Relaxed structures from a DFT study of gaseous SiF2(OSiH3); name: difluoro(siloxo)silicon

They can include metastable forms and fragments. An ion may have rearranged or come apart. Learned potentials proposed many of the starting structures.

The neutral form of SiF2(OSiH3) (2 F, 3 H, 1 O and 2 Si atoms, doublet), relaxed in ωB97X-D3(BJ):
8
pbc="F F F"
Si -0.741 -1.585 -0.225
F -0.544 -2.483 -1.525
F -2.275 -1.14 -0.2
Si 0.723 1.079 0.412
O 0.202 -0.283 -0.365
H -0.239 2.176 0.169
H 0.821 0.808 1.866
H 2.052 1.429 -0.132

The cation of SiF2(OSiH3) (2 F, 3 H, 1 O and 2 Si atoms, charge +1, singlet), relaxed in ωB97X-D3(BJ):
8
pbc="F F F"
Si -1.233 -0.958 -0.776
F -0.936 -2.048 -1.815
F -2.725 -0.766 -0.472
Si 1.08 0.835 0.677
O -0.139 -0.142 -0.108
H 0.489 2.18 0.685
H 1.209 0.211 2
H 2.256 0.688 -0.191

The anion of SiF2(OSiH3) (2 F, 3 H, 1 O and 2 Si atoms, charge -1, singlet), relaxed in ωB97X-D3(BJ):
8
pbc="F F F"
Si -0.948 -0.86 -1.521
F -0.413 -2.302 -0.849
F -2.011 -0.463 -0.269
Si 0.648 0.705 0.519
O 0.355 0.139 -0.965
H -0.214 1.865 0.896
H 0.527 -0.3 1.613
H 2.056 1.217 0.576
